Relaxed structures: amorphous SiO2/HfO2 with an oxide layer of 50% Nd and 50% Ra

Each slab has the added oxide between SiO2 below and HfO2 above. Learned potentials melted, quenched and relaxed it. DFT then relaxed only its middle, for up to 12 steps.

A slab (Hf24Nd4O106Ra4Si24), relaxed in r2SCAN:
162
Lattice="10.5 0 0 0 10.5 0 0 0 30" pbc="T T F"
O 1.267 0.123 5.372
O 2.345 2.781 5.544
O 0.49 7.967 5.477
O 6.557 0.323 5.567
O 9.202 10.196 5.613
O 3.813 0.568 5.684
O 9.549 5.747 5.865
Si 0.176 9.542 5.945
Si 2.338 1.19 6.002
O 1.743 5.409 6.03
O 5.148 8.707 5.973
O 7.135 4.186 6.191
Si 5.132 10.328 6.23
O 4.388 4.452 6.258
Si 0.481 6.482 6.263
O 7.004 6.656 6.286
Si 2.765 4.144 6.4
Si 7.849 10.387 6.498
Si 8.097 5.47 6.566
Si 6.256 7.944 6.905
Si 5.749 4.013 7.081
O 7.51 8.94 7.169
O 1.971 1.234 7.585
O 5.652 2.505 7.635
O 0.181 9.492 7.559
O 7.8 0.941 7.759
O 0.517 6.892 7.837
O 5.297 0.058 7.855
O 2.685 3.723 7.97
O 8.501 5.274 8.141
O 5.387 7.601 8.235
Si 6.307 1.23 8.407
O 5.978 4.854 8.472
Si 0.326 8.301 8.627
Si 2.272 2.344 8.715
O 0.713 2.549 9.326
Si 7.58 4.822 9.329
O 9.419 8.172 9.511
O 1.496 8.688 9.599
Si 5.201 7.639 9.83
O 3.297 2.105 9.923
O 8.508 3.571 9.902
O 6.425 1.395 9.983
O 7.8 6.107 10.344
O 3.876 8.422 10.267
O 6.368 8.653 10.319
Si 10.144 3.245 10.376
O 0.372 4.717 10.546
O 5.228 6.28 10.718
Si 8.824 7.283 10.739
Si 2.404 8.243 10.845
O 2.162 6.672 11.2
Si 3.63 2.559 11.456
O 4.371 3.989 11.515
Si 6.34 1.333 11.594
Si 0.837 5.812 11.614
O 10.145 6.927 11.592
O 10.097 2.462 11.75
O 4.735 1.394 11.912
Si 6.683 8.906 11.871
Si 5.18 5.3 12.021
O 8.161 8.202 11.978
O 2.066 9.268 12.022
O 6.992 10.455 12.136
O 7.178 2.458 12.309
O 2.457 2.347 12.506
O 6.673 4.931 12.571
O 5.498 8.394 12.826
Nd 10.385 9.385 12.829
O 1.049 5.255 13.099
O 4.424 6.04 13.263
Si 7.173 3.597 13.478
Nd 3.099 0.343 13.585
Nd 0.427 2.907 13.877
Si 4.74 7.49 13.996
O 0.729 0.481 14.098
O 8.6 3.713 14.247
O 0.31 7.794 14.196
O 3.223 7.962 14.378
O 5.132 0.308 14.533
O 5.908 3.35 14.482
Hf 1.715 6.54 14.716
O 5.697 7.419 15.247
O 3.036 1.853 15.471
O 1.838 4.562 15.461
Hf 5.205 1.833 15.741
O 7.289 1.654 16.122
Ra 6.468 5.226 16.403
O 0.351 2.389 16.543
Ra 6.953 9.419 16.468
O 1.239 7.011 16.559
Hf 2.323 3.219 16.824
Ra 1.46 10.124 16.843
Hf 8.856 2.352 17.075
O 4.484 3.401 17.115
O 4.905 0.473 17.238
O 9.567 8.963 17.389
Hf 10.216 7.101 17.778
O 8.304 3.951 17.92
O 8.226 6.643 17.985
O 2.606 4.62 18.517
O 2.748 1.841 18.63
O 8.509 1.211 18.651
O 3.271 9.08 18.805
Hf 4.597 0.115 19.097
Hf 4.429 3.645 19.152
O 10.348 5.528 19.216
O 5.931 4.92 19.258
O 6.264 9.585 19.253
O 0.508 7.967 19.385
Hf 8.363 5.278 19.587
O 5.499 1.967 19.715
Nd 8.913 9.165 19.703
O 0.654 0 19.974
Hf 1.59 5.019 20.248
Hf 7.45 1.853 20.268
O 0.618 3.314 20.346
Hf 2.002 8.848 20.32
Hf 1.665 1.672 20.354
Ra 5.542 7.303 20.469
O 8.284 6.987 20.715
O 3.186 3.63 20.824
O 8.237 3.582 20.771
O 2.762 6.97 20.807
O 3.178 0.137 20.858
O 8.271 0.261 21
O 1.744 1.823 22.493
O 6.99 1.828 22.498
O 1.735 5.326 22.497
O 6.987 5.322 22.483
O 1.737 8.817 22.499
O 6.99 8.818 22.492
O 4.268 1.821 22.692
O 9.516 1.825 22.686
O 4.261 5.322 22.685
O 9.514 5.325 22.696
O 4.265 8.82 22.686
O 9.515 8.826 22.699
Hf 3.152 0.071 22.978
Hf 8.403 0.075 22.982
Hf 3.151 3.571 22.976
Hf 8.4 3.575 22.977
Hf 3.147 7.072 22.98
Hf 8.402 7.074 22.977
Hf 0.487 1.824 24.075
Hf 5.736 1.822 24.081
Hf 0.485 5.323 24.084
Hf 5.737 5.321 24.068
Hf 0.488 8.823 24.086
Hf 5.736 8.819 24.074
O 1.781 0.073 24.448
O 7.029 0.071 24.449
O 1.78 3.575 24.448
O 7.03 3.578 24.449
O 7.029 7.068 24.445
O 4.59 0.07 24.505
O 9.841 0.08 24.51
O 4.589 3.573 24.502
O 9.838 3.572 24.506
O 1.779 7.074 24.458
O 4.589 7.071 24.501
O 9.837 7.075 24.511

A slab (Hf24Nd4O106Ra4Si24), relaxed in r2SCAN:
162
Lattice="10.5 0 0 0 10.5 0 0 0 30" pbc="T T F"
O 7.506 3.908 5.322
O 5.923 6.235 5.512
O 10.264 2.8 5.6
Si 8.931 3.667 6.109
Si 6.281 4.722 6.084
O 3.517 6.931 6.141
O 1.143 0.468 6.23
O 2.437 2.69 6.236
O 4.933 3.802 6.156
O 5.306 8.948 6.154
O 4.754 1.205 6.448
O 9.44 5.187 6.418
Si 5.055 7.336 6.378
Si 0.943 2.064 6.515
O 1.452 8.335 6.636
Si 3.985 2.627 6.785
O 1.377 5.684 6.961
Si 2.263 7.018 7.144
Si 4.836 10.209 7.113
Si 1.723 9.815 7.215
O 8.547 2.899 7.491
O 3.308 9.922 7.54
O 6.855 5.044 7.573
Si 10.419 5.594 7.64
O 5.298 7.05 7.965
O 0.447 2.175 8.085
O 3.798 2.827 8.389
O 10.167 6.987 8.416
O 5.816 10.239 8.418
Si 6.586 6.3 8.557
O 7.691 7.498 8.622
O 1.031 9.946 8.637
Si 9.658 3 8.67
O 2.628 7.058 8.725
O 10.247 4.505 8.822
Si 9.096 7.539 9.489
O 4.594 8.437 9.938
O 9.156 2.328 10.026
Si 3.626 3.223 9.951
O 6.314 5.682 10.023
Si 5.267 9.92 9.961
Si 3.167 7.76 10.077
Si 0.737 9.566 10.144
O 2.864 4.631 10.225
O 9.735 8.9 10.155
O 3.918 0.274 10.415
O 5.158 3.283 10.457
O 1.924 8.598 10.648
O 8.944 6.473 10.711
O 2.695 2.342 10.945
O 1.093 0.362 11.049
O 6.444 9.916 10.99
Si 6.103 4.444 11.078
Si 2.675 0.775 11.342
O 0.985 6.16 11.297
O 7.491 3.711 11.439
O 3.493 6.779 11.357
Si 8.918 2.97 11.503
Si 2.459 5.532 11.5
O 10.053 4.132 11.658
Si 9.989 5.746 11.706
O 5.481 5.042 12.402
O 9.072 2.008 12.745
O 2.863 0.532 12.927
O 2.539 4.995 13.034
Nd 5.641 7.279 13.004
Ra 7.251 0.181 13.145
O 9.589 6.057 13.227
O 7.863 8.124 13.418
O 4.714 9.21 13.726
Si 3.969 0.089 14.102
O 5.047 1.269 14.21
Si 8.521 6.878 14.185
Ra 0.516 3.074 14.307
Si 2.724 5.932 14.439
O 7.251 5.946 14.611
O 4.262 6.342 14.615
O 1.698 7.148 14.657
Ra 5.35 3.76 14.788
O 9.401 7.124 15.528
O 3.101 10.435 15.499
O 2.189 4.911 15.588
O 0.346 1.373 16.339
Hf 0.678 6.346 16.278
O 10.153 4.68 16.581
O 7.101 3.488 16.674
Nd 8.907 10.132 16.674
Hf 1.76 0.16 16.924
Nd 7.906 5.665 16.941
O 7.407 8.536 16.95
O 0.402 9.094 16.852
Ra 4.133 7.942 17.209
O 1.496 6.786 18.031
O 8.693 1.444 18.205
O 2.353 1.55 18.325
O 6.121 6.584 18.303
Nd 0.21 3.038 18.381
O 5.342 1.625 18.49
Hf 7.105 2.727 18.511
O 9.179 6.949 18.539
O 2.288 4.196 18.617
O 2.059 9.526 18.654
O 5.643 9.376 18.797
O 9.09 9.473 18.849
Hf 7.285 8.237 18.954
Hf 0.363 8.329 18.974
O 5.623 4.083 19.131
O 8.496 4.241 19.057
Hf 3.838 2.944 19.155
O 3.737 6.767 19.779
O 0.253 1.464 20.092
Hf 2.09 5.611 20.069
Hf 5.417 5.805 20.115
Hf 2.104 0.338 20.24
Hf 5.473 0.275 20.188
Hf 8.965 0.516 20.214
Hf 9.231 5.75 20.225
O 7.254 1.64 20.368
O 0.462 6.886 20.413
O 0.3 4.355 20.534
O 7.335 6.602 20.502
O 3.738 1.64 20.585
O 3.737 4.361 20.714
O 0.397 9.513 20.682
O 7.319 9.544 20.687
O 3.783 9.651 20.736
O 2.054 0.197 22.322
O 5.555 0.201 22.322
O 9.055 0.196 22.323
O 2.053 5.445 22.306
O 5.551 5.449 22.305
O 9.057 5.445 22.309
O 2.054 2.915 22.506
O 5.556 2.92 22.509
O 9.058 2.915 22.504
O 2.053 8.17 22.513
O 5.555 8.174 22.516
O 9.053 8.169 22.513
Hf 0.306 4.032 22.788
Hf 3.804 4.031 22.787
Hf 7.307 4.031 22.785
Hf 0.304 9.284 22.805
Hf 3.804 9.284 22.804
Hf 7.305 9.285 22.806
Hf 2.055 1.447 23.904
Hf 5.556 1.449 23.904
Hf 9.057 1.449 23.903
Hf 2.053 6.691 23.895
Hf 5.553 6.691 23.895
Hf 9.054 6.693 23.896
O 3.805 0.149 24.279
O 0.307 0.15 24.28
O 7.305 0.152 24.281
O 0.304 2.594 24.322
O 3.804 2.592 24.32
O 7.308 2.594 24.319
O 0.307 5.396 24.264
O 3.803 5.394 24.263
O 7.302 5.397 24.259
O 0.302 7.837 24.326
O 3.802 7.835 24.324
O 7.305 7.837 24.328

A slab (Hf24Nd4O106Ra4Si24), relaxed in r2SCAN:
162
Lattice="10.5 0 0 0 10.5 0 0 0 30" pbc="T T F"
O 0.204 5.249 5.393
O 2.096 7.242 5.526
O 9.776 2.42 5.648
O 10 7.893 5.748
O 7.37 8.236 5.731
O 7.091 1.838 5.793
O 4.869 7.239 5.862
O 8.949 10.359 5.857
Si 0.604 6.722 6.013
Si 10.411 3.842 6.23
Si 8.625 1.405 6.279
Si 8.78 8.806 6.33
O 4.255 3.054 6.398
Si 3.409 7.758 6.371
O 3.461 9.398 6.395
Si 6.324 7.329 6.584
Si 5.748 2.313 6.681
O 1.421 3.504 6.813
O 7.015 5.874 6.773
O 9.135 4.276 7.143
O 5.224 0.851 7.202
Si 2.862 2.906 7.319
Si 3.783 0.12 7.426
O 2.651 1.291 7.389
O 6.499 3.457 7.553
Si 7.624 4.631 7.597
O 0.657 6.54 7.631
O 3.221 7.095 7.849
O 8.755 1.414 7.923
O 6.136 8.044 8.047
O 8.639 8.682 7.978
Si 1.826 6.92 8.672
O 3.176 3.6 8.778
Si 7.291 8.768 8.938
O 3.758 9.966 8.887
O 7.843 4.937 9.161
O 7.026 10.352 9.185
Si 8.169 1.052 9.383
O 1.698 8.296 9.518
O 1.706 5.599 9.623
O 1.522 0.355 9.907
Si 2.127 4.067 9.935
Si 2.551 9.635 9.916
O 7.113 2.097 9.966
O 0.99 2.943 10.233
O 9.525 1.02 10.323
O 5.357 5.234 10.261
O 7.682 8.149 10.342
Si 6.943 5.013 10.534
Si 0.581 1.394 10.748
O 3.054 4.285 11.264
O 3.67 6.92 11.315
O 3.266 9.45 11.393
Si 6.563 2.199 11.506
Si 4.248 5.407 11.458
O 7.091 3.806 11.601
O 4.971 2.172 11.675
O 7.292 6.141 11.709
Si 7.239 7.764 11.826
O 5.75 8.341 12.147
Si 4.105 8.248 12.15
O 0.987 1.174 12.288
O 7.384 1.454 12.62
O 4.671 5.157 12.979
O 8.309 8.163 12.962
Nd 3.601 2.866 13.269
O 0.56 7.891 13.325
O 9.387 5.861 13.678
O 3.552 8.268 13.655
O 1.296 4.343 13.761
Si 9.582 7.504 13.822
Nd 1.651 9.995 13.78
Nd 7.139 4.542 13.873
Si 10.354 4.682 14.469
O 5.402 3.23 14.628
Nd 2.266 6.399 14.608
O 9.244 3.543 14.697
O 3.057 1.067 14.827
Ra 7.906 0.93 14.993
O 9.358 7.993 15.342
O 0.163 0.08 15.445
O 5.437 0.228 15.713
O 6.316 5.615 15.721
O 0.36 5.483 15.795
O 1.822 8.219 15.951
Si 4.072 0.925 16.159
Ra 5.077 8.155 16.203
Hf 5.311 4.002 16.51
O 3.437 5.484 16.564
O 7.115 2.935 16.726
Hf 0.104 9.046 16.66
O 3.985 2.433 16.808
Ra 1.137 2.493 16.872
O 3.362 10.446 17.296
Ra 8.447 6.036 17.381
O 8.909 8.902 17.743
Hf 2.401 6.106 18.208
O 0.801 0.102 18.294
O 5.932 4.205 18.5
O 1.017 4.698 18.451
O 1.028 7.85 18.472
O 3.68 7.78 18.613
O 6.435 8.169 18.559
O 6.28 0.788 18.658
Hf 7.403 2.635 18.675
Hf 2.49 9.457 18.821
O 8.812 1.101 18.973
O 8.949 3.798 18.994
Hf 7.689 9.768 19.06
O 3.526 5.384 19.582
O 9.228 6.274 19.91
Hf 10.432 0.673 20.11
O 3.906 2.521 20.089
Hf 10.444 4.512 20.114
Hf 5.218 7.9 20.089
O 3.93 9.796 20.144
Hf 4.953 4.279 20.24
Hf 10.385 7.772 20.243
Hf 5.04 0.974 20.254
O 9.18 9.471 20.411
O 0.662 2.545 20.499
O 6.49 2.613 20.638
O 1.282 9.601 20.621
O 6.024 6.133 20.662
O 1.165 6.192 20.713
O 6.417 9.561 20.715
O 5.207 0.856 22.317
O 10.458 0.857 22.316
O 5.207 4.357 22.319
O 10.457 4.356 22.314
O 5.207 7.855 22.315
O 10.456 7.862 22.315
O 2.486 0.861 22.511
O 7.736 0.854 22.516
O 2.486 4.359 22.512
O 7.734 4.353 22.512
O 2.485 7.862 22.508
O 7.735 7.857 22.514
Hf 1.371 2.61 22.799
Hf 6.62 2.603 22.802
Hf 1.371 6.111 22.796
Hf 6.621 6.105 22.801
Hf 1.368 9.611 22.797
Hf 6.62 9.606 22.802
Hf 3.954 0.857 23.902
Hf 9.208 0.855 23.904
Hf 3.957 4.358 23.904
Hf 9.208 4.355 23.899
Hf 3.955 7.859 23.899
Hf 9.207 7.858 23.902
O 0.002 2.609 24.272
O 2.809 2.61 24.328
O 5.252 2.606 24.276
O 8.061 2.606 24.329
O 0.003 6.11 24.269
O 2.811 6.111 24.323
O 5.253 6.11 24.275
O 8.063 6.105 24.324
O 2.804 9.61 24.327
O 5.245 9.606 24.27
O 8.056 9.607 24.335
O 10.499 9.611 24.271

A slab (Hf24Nd4O106Ra4Si24), relaxed in r2SCAN:
162
Lattice="10.5 0 0 0 10.5 0 0 0 30" pbc="T T F"
O 7.592 0.254 5.397
O 5.003 0.852 5.388
O 8.409 8.034 5.402
O 10.147 10.115 5.623
O 2.281 0.068 5.674
O 4.732 4.597 5.837
O 7.334 5.437 5.774
O 6.743 2.852 5.943
Si 8.635 9.6 5.925
Si 6.46 1.243 6.057
O 3.147 2.494 6.141
O 2.041 4.934 6.111
Si 3.574 0.929 6.186
O 9.927 5.965 6.207
Si 8.407 6.592 6.233
Si 6.264 4.363 6.392
Si 3.355 4.049 6.526
Si 0.918 10.482 6.572
Si 0.693 5.272 6.978
O 0.814 1.424 7.294
O 8.428 9.501 7.534
O 6.341 0.931 7.65
O 0.218 3.897 7.643
O 3.861 0.274 7.661
O 7.872 6.981 7.725
O 5.873 8.886 7.841
O 0.94 9.397 7.776
O 6.105 4.55 8.024
O 3.555 4.084 8.151
O 1.153 6.205 8.206
Si 7.405 8.448 8.229
Si 5.293 10.36 8.302
Si 0.314 2.493 8.384
O 9.287 2.164 8.777
Si 4.897 4.13 9.065
Si 0.671 9.494 9.375
O 5.223 2.622 9.631
O 1.265 2.484 9.695
Si 1.02 6.676 9.723
O 0.048 8.021 9.807
O 7.283 8.51 9.864
O 5.365 10.313 9.9
O 9.992 10.476 9.879
Si 9.025 1.312 10.139
O 2.148 9.571 10.063
O 2.471 7.026 10.297
O 7.462 1.191 10.424
O 4.984 5.082 10.382
Si 5.947 9.044 10.747
O 0.238 5.798 10.819
Si 6.148 2.126 10.918
O 4.53 8.29 10.988
Si 2.911 8.432 10.982
O 7.339 6.11 11.131
Si 0.9 2.371 11.287
O 9.761 2.096 11.368
O 6.871 3.515 11.427
Si 6.223 5.028 11.519
Nd 8.888 7.4 11.799
O 5.33 1.391 12.05
O 1.167 3.757 12.025
O 1.494 1.141 12.094
O 6.672 8.995 12.186
Si 0.621 5.229 12.375
O 2.334 8.662 12.453
O 8.903 10.224 12.573
O 5.771 5.233 13.045
O 9.676 5.554 13.028
O 1.773 5.925 13.198
Si 7.553 9.749 13.36
Hf 0.01 0.681 13.5
Nd 4.182 0.862 13.99
Nd 3.719 5.038 14.026
O 3.471 2.854 14.074
Si 1.932 8.746 14.052
O 6.622 0.198 14.197
O 10.171 2.348 14.237
O 0.299 8.28 14.185
O 8.189 8.4 14.185
O 1.818 10.363 14.347
Ra 8.245 4.072 14.528
O 2.918 7.918 14.946
Si 9.525 8.765 15.162
O 9.571 10.366 15.241
Ra 1.732 2.428 16.162
O 3.349 4.771 16.209
Ra 1.31 6.423 16.425
O 4.32 0.972 16.472
Ra 7.051 0.811 16.643
O 9.779 4.525 16.643
O 9.513 8.039 16.582
O 5.664 2.609 18.302
Nd 4.356 4.58 18.304
O 5.726 6.58 18.401
O 5.603 9.713 18.424
O 2.964 2.608 18.48
O 8.272 2.593 18.519
O 3.007 6.59 18.512
Hf 4.297 0.993 18.55
O 0.288 2.589 18.584
Hf 9.459 4.329 18.557
O 8.595 6.3 18.634
O 3.056 9.717 18.566
O 0.249 9.937 18.564
O 8.24 9.937 18.591
Hf 9.405 8.228 18.715
Hf 4.441 8.092 18.959
Hf 9.643 1.024 19.179
O 0.678 4.872 19.445
O 0.582 7.801 19.75
Hf 6.84 2.795 20.042
Hf 7.005 6.271 20.02
Hf 1.72 9.783 20.04
Hf 1.766 2.752 20.059
O 5.883 4.574 20.14
Hf 1.889 6.283 20.142
Hf 6.841 9.822 20.141
O 5.727 1.024 20.225
O 3.027 1.023 20.46
O 2.986 4.496 20.523
O 8.366 4.454 20.48
O 5.776 8.056 20.458
O 8.327 8.132 20.482
O 0.55 1.023 20.559
O 8.253 1.029 20.63
O 3.062 8.091 20.592
O 1.897 2.787 22.202
O 7.146 2.79 22.213
O 1.894 6.291 22.207
O 7.141 6.293 22.219
O 1.892 9.782 22.202
O 7.14 9.786 22.215
O 4.426 2.786 22.404
O 9.673 2.788 22.408
O 4.424 6.286 22.4
O 9.67 6.288 22.407
O 4.421 9.783 22.409
O 9.669 9.783 22.411
Hf 3.312 1.034 22.686
Hf 8.56 1.035 22.697
Hf 3.31 4.535 22.685
Hf 8.558 4.536 22.7
Hf 3.307 8.034 22.688
Hf 8.554 8.036 22.702
Hf 0.65 2.784 23.791
Hf 5.895 2.784 23.797
Hf 0.645 6.284 23.793
Hf 5.89 6.285 23.8
Hf 0.649 9.782 23.792
Hf 5.894 9.783 23.8
O 1.943 1.032 24.156
O 4.748 1.036 24.22
O 7.19 1.037 24.168
O 10.003 1.036 24.22
O 1.944 4.531 24.16
O 4.747 4.538 24.217
O 7.19 4.532 24.174
O 10.002 4.538 24.222
O 1.944 8.037 24.166
O 4.747 8.032 24.22
O 7.19 8.04 24.18
O 10.001 8.032 24.224

A slab (Hf24Nd4O106Ra4Si24), relaxed in r2SCAN:
162
Lattice="10.5 0 0 0 10.5 0 0 0 30" pbc="T T F"
O 1.678 7.81 5.283
O 2.26 10.498 5.516
O 1.025 2.388 5.726
O 9.948 6.637 5.748
O 1.518 5.007 5.781
O 4.038 8.484 5.935
Si 2.509 8.99 6.041
O 7.526 5.428 6.054
Si 1.042 6.544 6.065
Si 2.102 1.363 6.391
O 3.497 2.172 6.381
O 5.216 6.1 6.416
O 5.687 0.768 6.541
O 5.747 3.474 6.456
Si 0.705 3.779 6.501
O 9.637 4.157 6.474
Si 9.001 5.64 6.603
Si 6.244 4.941 6.902
Si 4.938 7.596 6.944
Si 4.978 2.168 6.995
O 6.199 8.6 7.216
O 2.074 9.091 7.594
O 1.365 6.654 7.664
Si 6.011 10.142 7.682
O 1.629 1.094 7.94
O 0.963 3.523 8.103
O 8.922 6.267 8.095
O 4.189 7.248 8.312
O 7.383 0.137 8.35
O 9.574 1.588 8.399
O 6.573 4.87 8.509
O 4.911 2.234 8.639
Si 1.471 7.997 8.589
Si 0.591 2.062 8.743
O 4.709 10.22 8.708
O 10.448 8.305 9.016
Si 8.236 1.189 9.218
O 7.416 2.522 9.416
Si 9.198 7.308 9.353
Si 4.613 1.013 9.714
Si 6.752 3.912 9.811
Si 3.717 7.002 9.793
O 2.314 7.794 9.948
O 8.053 8.353 9.888
O 3.405 5.429 10.011
O 3.114 1.092 10.253
O 0.817 2.128 10.382
O 8.702 0.367 10.53
O 5.369 3.762 10.611
O 9.411 6.435 10.715
O 7.8 4.511 10.849
O 4.863 7.494 10.79
O 5.554 1.064 11.007
Si 4.048 4.467 11.139
Si 8.186 9.409 11.143
Si 2.231 1.94 11.284
O 2.893 3.428 11.56
Si 8.301 5.751 11.723
O 6.773 9.571 11.888
O 6.943 6.633 12.168
Si 5.327 6.853 12.193
O 9.355 9.091 12.223
Si 6.269 0.578 12.442
O 4.501 5.43 12.372
O 1.911 1.267 12.665
O 7.569 1.423 12.8
Nd 9.86 1.504 12.76
O 8.946 5.409 13.11
O 4.832 7.785 13.364
Ra 1.097 5.23 13.542
O 5.283 0.485 13.722
Si 9.644 9.063 13.88
O 10.367 3.128 13.987
O 10.24 7.618 14.293
O 0.015 10.348 14.262
O 8.189 9.084 14.619
Nd 7.986 6.74 14.789
Nd 3.102 0.988 14.872
Si 4.494 7.791 14.968
O 2.66 3.272 15.189
O 3.602 6.476 15.336
O 3.768 9.174 15.343
O 5.97 7.746 15.66
Nd 6.509 10.231 15.778
O 7.617 1.754 16.273
O 5.295 4.258 16.278
Hf 3.262 4.663 16.338
Ra 10.278 2.597 16.527
Ra 1.361 8.254 16.456
O 8.538 5.961 16.707
O 1.853 0.695 16.764
O 4.957 1.211 16.845
O 1.486 5.471 16.837
Hf 6.269 2.812 17.162
Ra 5.537 6.441 18.022
O 6.453 9.618 18.301
O 7.342 4.179 18.4
O 3.281 4.292 18.413
O 3.044 7.034 18.542
O 0.283 9.582 18.534
Hf 8.831 5.721 18.614
O 3.433 9.597 18.642
Hf 1.766 0.401 18.735
O 10.373 4.376 18.718
O 10.42 6.982 18.815
Hf 4.962 0.391 18.857
Hf 1.587 5.725 18.968
O 5.841 2.24 19.126
O 0.718 1.958 19.208
O 7.733 7.156 19.42
O 3.355 1.542 19.635
Hf 3.549 3.402 20.192
Hf 3.307 8.249 20.223
Hf 0.029 8.552 20.197
Hf 6.896 8.774 20.199
O 8.586 2.104 20.281
Hf 10.235 3.165 20.331
Hf 7.092 3.369 20.287
O 5.176 7.612 20.324
O 1.771 4.361 20.645
O 1.63 7.14 20.608
O 5.236 4.377 20.709
O 8.683 4.707 20.694
O 8.757 9.502 20.71
O 1.7 9.782 20.687
O 5.354 10.185 20.713
O 3.472 3.405 22.379
O 6.974 3.405 22.38
O 10.474 3.406 22.382
O 3.474 8.655 22.368
O 6.971 8.657 22.368
O 10.474 8.66 22.366
O 3.473 0.681 22.562
O 6.973 0.681 22.566
O 10.473 0.686 22.564
O 3.474 5.929 22.573
O 6.974 5.929 22.572
O 10.474 5.932 22.562
Hf 1.722 10.066 22.85
Hf 5.222 10.065 22.848
Hf 8.723 10.068 22.849
Hf 1.722 4.814 22.863
Hf 5.223 4.815 22.864
Hf 8.724 4.814 22.864
Hf 10.474 7.402 23.949
Hf 3.473 2.147 23.958
Hf 6.973 2.147 23.96
Hf 10.473 2.148 23.962
Hf 3.474 7.403 23.955
Hf 6.974 7.404 23.954
O 1.724 3.441 24.335
O 5.222 3.44 24.333
O 8.722 3.44 24.336
O 1.722 8.693 24.321
O 5.221 8.694 24.322
O 8.72 8.693 24.318
O 1.723 0.998 24.381
O 5.221 0.998 24.379
O 8.723 0.998 24.383
O 1.719 6.253 24.384
O 5.224 6.253 24.387
O 8.727 6.254 24.384

A slab (Hf24Nd4O106Ra4Si24), relaxed in r2SCAN:
162
Lattice="10.5 0 0 0 10.5 0 0 0 30" pbc="T T F"
O 5.72 2.302 5.328
O 0.426 2.668 5.263
O 3.056 2.138 5.386
O 8.345 2.953 5.416
O 6.562 4.777 5.894
Si 6.883 3.196 6.024
Si 9.728 3.36 6.124
Si 4.426 1.811 6.176
Si 1.737 2.535 6.219
O 10.031 4.957 6.249
O 4.343 6.039 6.218
O 3.531 8.483 6.297
O 1.696 6.511 6.397
O 4.562 0.267 6.553
Si 3.181 6.99 6.798
Si 5.746 5.693 6.943
O 1.871 3.975 6.988
Si 0.891 5.282 7.089
O 1.403 1.349 7.295
O 6.633 6.939 7.431
Si 4.098 9.515 7.419
O 4.299 2.592 7.6
O 6.863 2.815 7.618
O 9.836 2.84 7.678
O 9.449 0.381 8.153
Si 0.095 1.511 8.251
O 5.412 4.876 8.304
O 5.341 8.984 8.309
Si 5.512 3.273 8.418
O 3.284 7.019 8.433
O 7.892 8.933 8.48
O 0.522 5.616 8.627
Si 6.588 8.017 8.635
O 2.936 9.624 8.571
Si 8.547 10.15 9.316
Si 2.673 8.273 9.36
O 1.108 7.891 9.624
O 0.748 1.532 9.711
O 5.265 2.888 9.943
O 7.305 0.47 10.043
Si 1.047 6.308 10.035
O 6.372 7.167 10.006
O 9.666 3.337 10.615
O 9.473 9.753 10.635
O 8.117 5.372 10.652
O 3.379 8.54 10.763
O 2.464 6.15 10.925
Si 0.383 2.357 11.018
O 10.485 5.891 11.167
Si 6.787 6.098 11.178
Si 9.363 4.717 11.422
Si 5.348 3.247 11.513
Si 6.75 0.454 11.597
O 1.567 3.25 11.595
O 5.948 4.758 11.646
Si 3.196 7.351 11.861
O 5.889 9.592 11.92
O 6.092 1.873 12.034
O 10.398 1.27 12.147
Si 9.512 10.386 12.142
O 4.762 7.092 12.257
O 4.021 3.298 12.413
O 7.185 7.122 12.437
O 8.033 0.339 12.567
Si 5.912 8.158 12.764
Si 2.503 3.288 12.969
O 9.342 4.419 12.991
O 2.436 7.834 13.148
O 10.022 9.433 13.345
O 2.074 1.96 13.777
O 2.027 4.519 13.884
Ra 0.336 6.717 13.908
Nd 10.44 2.767 14.339
O 5.867 8.429 14.322
Ra 3.47 10.305 14.713
Si 9.917 9.839 15.002
O 9.425 0.867 15.119
O 0.841 9.426 15.602
Nd 7.322 7.197 15.718
O 8.749 8.968 15.745
O 5.77 1.344 16.285
O 8.718 5.507 16.309
Ra 3.497 5.16 16.35
O 0.186 3.153 16.502
O 1.083 6.271 16.467
O 3.447 8.508 16.58
O 2.881 1.965 16.903
Nd 7.778 0.463 17.108
O 5.734 6.734 17.169
Hf 10.372 5.03 17.293
Nd 1.349 8.362 17.655
Hf 4.698 1.809 17.838
Hf 1.204 2.009 18.03
Hf 4.74 8.284 18.006
O 9.852 0.902 18.136
O 6.773 9.109 18.298
O 4.322 10.344 18.439
O 4.511 3.842 18.452
O 1.16 3.963 18.651
O 3.2 7.028 18.728
O 1.687 10.481 18.698
O 6.598 1.533 18.858
O 10.076 5.919 19.066
O 10.111 8.744 19.303
Ra 6.944 5.351 19.418
O 3.146 1.954 19.665
Hf 10.395 0.129 19.968
O 0.503 2.086 20.139
O 8.516 3.131 20.15
Hf 3.366 0.119 20.199
O 4.895 8.284 20.188
Hf 6.809 9.2 20.342
Hf 3.679 3.807 20.35
Hf 10.447 3.971 20.437
O 7.995 7.709 20.583
Hf 7.03 1.99 20.735
Hf 3.329 7.062 20.739
Hf 9.983 7.215 20.657
O 1.476 7.581 20.849
O 8.36 0.147 20.859
O 5.35 2.957 20.87
O 4.699 5.516 20.93
O 5.347 0.174 21.045
O 1.847 4.921 21.025
O 1.61 10.374 21.123
O 9.037 5.387 21.159
O 3.406 3.814 22.667
O 6.913 3.812 22.67
O 10.404 3.814 22.67
O 3.405 9.066 22.66
O 6.909 9.061 22.662
O 10.403 9.065 22.659
O 3.408 1.092 22.856
O 6.907 1.089 22.851
O 10.403 1.092 22.854
O 3.403 6.338 22.863
O 6.906 6.338 22.862
O 10.402 6.339 22.862
Hf 1.653 10.478 23.14
Hf 5.155 10.475 23.143
Hf 8.655 10.472 23.14
Hf 1.651 5.225 23.153
Hf 5.154 5.226 23.154
Hf 8.654 5.221 23.157
Hf 3.406 2.561 24.249
Hf 6.907 2.554 24.249
Hf 10.403 2.557 24.249
Hf 3.402 7.814 24.246
Hf 6.905 7.811 24.248
Hf 10.402 7.813 24.246
O 8.655 3.849 24.632
O 1.656 3.852 24.624
O 5.154 3.852 24.623
O 1.651 9.105 24.612
O 5.15 9.107 24.618
O 8.654 9.104 24.618
O 1.654 1.411 24.669
O 5.159 1.41 24.672
O 8.653 1.405 24.67
O 1.651 6.664 24.677
O 5.154 6.666 24.676
O 8.652 6.662 24.679
